Relaxed structures: Fm-3m ScSe(100) on Ima2 Sr2In2O5(100)

5 cells of ScSe(100) on 2 of Sr2In2O5(100), with [031] along [01-1]; the film is strained by −0.6% and −4.6% in the plane and +0.9% along its normal. The learned potential PET-MAD placed the film on the substrate, for up to three pairs of terminations. DFT then relaxed up to 6 Å on each side of the interface, with the rest of the substrate held and the rest of the film rigid, and the same atoms of each slab alone.

The interface (24 In, 60 O, 25 Sc, 25 Se and 24 Sr atoms), relaxed in r2SCAN+rVV10:
158
Lattice="5.8194 6.0588 0 -5.8194 6.0588 0 0 0 51.2" pbc="T T F"
O -2.918 3.75 6.723
O 2.901 3.75 6.723
In -2.977 5.621 7.058
In 2.843 5.621 7.058
O -3.175 6.617 8.742
O 2.644 6.617 8.742
O -0.333 2.569 8.934
O -0.333 8.628 8.934
Sr -2.775 2.961 9.117
Sr -2.775 9.02 9.117
Sr 0.003 0.275 9.414
Sr 0.003 6.334 9.414
O -4.378 4.578 10.744
O 1.442 4.578 10.744
O -1.481 4.659 10.756
O 4.338 4.659 10.756
In -0.044 3.071 10.945
In -0.044 9.13 10.945
In -2.956 6.096 11.089
In 2.863 6.096 11.089
O 1.397 1.531 11.293
O 1.397 7.59 11.293
O -1.492 7.551 11.374
O 4.327 7.551 11.374
Sr -2.884 3.174 12.71
Sr 2.935 3.174 12.71
Sr 0.026 5.915 12.71
Sr 0.026 11.973 12.71
O -0.298 3.508 13.204
O -3.207 5.58 13.204
O 2.612 5.58 13.204
O -0.298 9.567 13.204
O -0.631 0.711 14.975
In 0.189 2.652 14.975
In -2.721 6.436 14.975
In 3.099 6.436 14.975
O -0.631 6.77 14.975
O -3.541 8.377 14.975
O 2.279 8.377 14.975
In 0.189 8.711 14.975
O -0.298 3.508 16.747
O -3.207 5.58 16.747
O 2.612 5.58 16.747
O -0.298 9.567 16.747
Sr -2.884 3.174 17.241
Sr 2.935 3.174 17.241
Sr 0.026 5.915 17.241
Sr 0.026 11.973 17.241
O 1.429 1.55 18.671
O -1.481 7.538 18.671
O 4.338 7.538 18.671
O 1.429 7.609 18.671
In -0.049 3.029 18.939
In -2.959 6.059 18.939
In 2.86 6.059 18.939
In -0.049 9.088 18.939
O 1.428 4.509 19.206
O -1.481 4.579 19.206
O 4.338 4.579 19.206
O 1.429 10.568 19.206
Sr 0.026 0.144 20.637
Sr 0.026 6.203 20.637
Sr -2.884 8.944 20.637
Sr 2.935 8.944 20.637
O -0.298 2.551 21.13
O -3.207 6.537 21.13
O 2.612 6.537 21.13
O -0.298 8.61 21.13
In 0.189 3.407 22.902
O -3.541 3.741 22.902
O 2.279 3.741 22.902
O -0.631 5.347 22.902
In -2.721 5.682 22.902
In 3.099 5.682 22.902
In 0.189 9.465 22.902
O -0.631 11.406 22.902
O -0.298 2.551 24.673
O -3.207 6.537 24.673
O 2.612 6.537 24.673
O -0.298 8.61 24.673
Sr 0.066 0.14 25.095
Sr 0.001 6.212 25.176
Sr 2.921 8.919 25.162
Sr -2.855 8.972 25.17
O 4.394 4.676 26.429
O 1.37 4.482 26.539
O 1.467 10.582 26.682
In -0.049 2.998 26.812
O -1.511 4.517 26.771
In 2.818 6.009 26.82
In -2.967 6.082 26.859
In -0.056 9.095 26.852
O -1.504 7.547 26.991
O 1.409 7.561 27.115
O 4.254 7.619 27.233
O 1.349 1.499 27.263
Sr -0.237 11.841 28.438
Sr -3.003 3.192 28.53
Sr -0.075 6.045 28.661
Sr -2.67 8.94 28.812
O 2.807 5.376 28.924
O -0.233 9.497 28.922
O -2.68 5.957 29.107
O -0.508 3.596 29.723
In 3.025 6.173 30.76
O 0.933 6.916 30.82
In -3.618 5.772 30.861
O 2.106 2.612 31.181
Sc 0.216 3.244 31.356
Sc 0.528 7.42 32.538
Sc -3.075 8.632 33.032
Se 2.822 8.691 33.25
Se -0.733 9.852 33.163
Se -1.83 6.262 33.253
Se 0.383 1.356 33.413
Se 1.436 4.95 33.367
Sc -4.222 4.987 33.543
Sc 3.86 6.233 33.522
Sc -1.926 6.189 36.005
Se 0.401 7.43 36.036
Se -3.082 8.631 36.024
Sc 2.739 8.638 35.978
Sc -0.738 9.877 35.966
Sc 0.372 1.329 36.065
Se -0.756 3.779 36.086
Sc 1.566 5.007 36.061
Se 3.875 6.203 36.148
Se -4.237 4.995 36.153
Se 0.407 1.366 38.824
Sc -0.757 3.79 38.824
Sc -4.249 5.002 38.824
Se 1.571 5.002 38.824
Se -1.921 6.213 38.824
Sc 3.899 6.213 38.824
Sc 0.407 7.425 38.824
Sc -3.085 8.637 38.824
Se 2.735 8.637 38.824
Se -0.757 9.848 38.824
Se -0.762 3.773 41.478
Se -4.253 4.985 41.478
Se 3.894 6.197 41.478
Se 0.402 7.409 41.478
Se -3.09 8.62 41.478
Sc 0.403 1.349 41.688
Sc 1.567 4.984 41.688
Sc -1.925 6.196 41.688
Sc 2.731 8.62 41.688
Sc -0.761 9.832 41.688
Sc -0.764 3.774 44.057
Sc -4.255 4.986 44.057
Sc 3.892 6.197 44.057
Sc 0.4 7.409 44.057
Sc -3.092 8.621 44.057
Se 0.4 1.349 44.49
Se 1.564 4.984 44.49
Se -1.928 6.196 44.49
Se 2.728 8.62 44.49
Se -0.764 9.831 44.49

The strained slab of Fm-3m ScSe(100) alone (25 Sc and 25 Se atoms), relaxed in r2SCAN+rVV10:
50
Lattice="5.8194 6.0588 0 -5.8194 6.0588 0 0 0 25.6" pbc="T T F"
Se 0.401 1.371 6.878
Se 1.565 5.006 6.878
Se -1.927 6.218 6.878
Se 2.728 8.642 6.878
Se -0.763 9.853 6.878
Sc -0.763 3.795 7.494
Sc -4.255 5.006 7.494
Sc 3.892 6.218 7.494
Sc 0.401 7.43 7.494
Sc -3.091 8.642 7.494
Sc 0.401 1.373 9.642
Sc 1.565 5.008 9.642
Sc -1.927 6.22 9.642
Sc 2.729 8.643 9.642
Sc -0.763 9.855 9.642
Se -0.763 3.796 10.127
Se -4.255 5.008 10.127
Se 3.893 6.22 10.127
Se 0.401 7.432 10.127
Se -3.091 8.643 10.127
Se 0.402 1.379 12.812
Sc -0.762 3.802 12.812
Sc -4.253 5.014 12.812
Se 1.566 5.014 12.812
Se -1.926 6.226 12.812
Sc 3.894 6.226 12.812
Sc 0.402 7.438 12.812
Sc -3.09 8.649 12.812
Se 2.73 8.649 12.812
Se -0.762 9.861 12.812
Se -0.766 3.786 15.466
Se -4.258 4.998 15.466
Se 3.889 6.209 15.466
Se 0.397 7.421 15.466
Se -3.094 8.633 15.466
Sc 0.398 1.362 15.675
Sc 1.562 4.997 15.675
Sc -1.929 6.209 15.675
Sc 2.726 8.632 15.675
Sc -0.766 9.844 15.675
Sc -0.768 3.787 18.045
Sc -4.26 4.998 18.045
Sc 3.887 6.21 18.045
Sc 0.395 7.422 18.045
Sc -3.096 8.634 18.045
Se 0.395 1.362 18.477
Se 1.559 4.997 18.477
Se -1.933 6.209 18.477
Se 2.723 8.632 18.477
Se -0.769 9.844 18.477
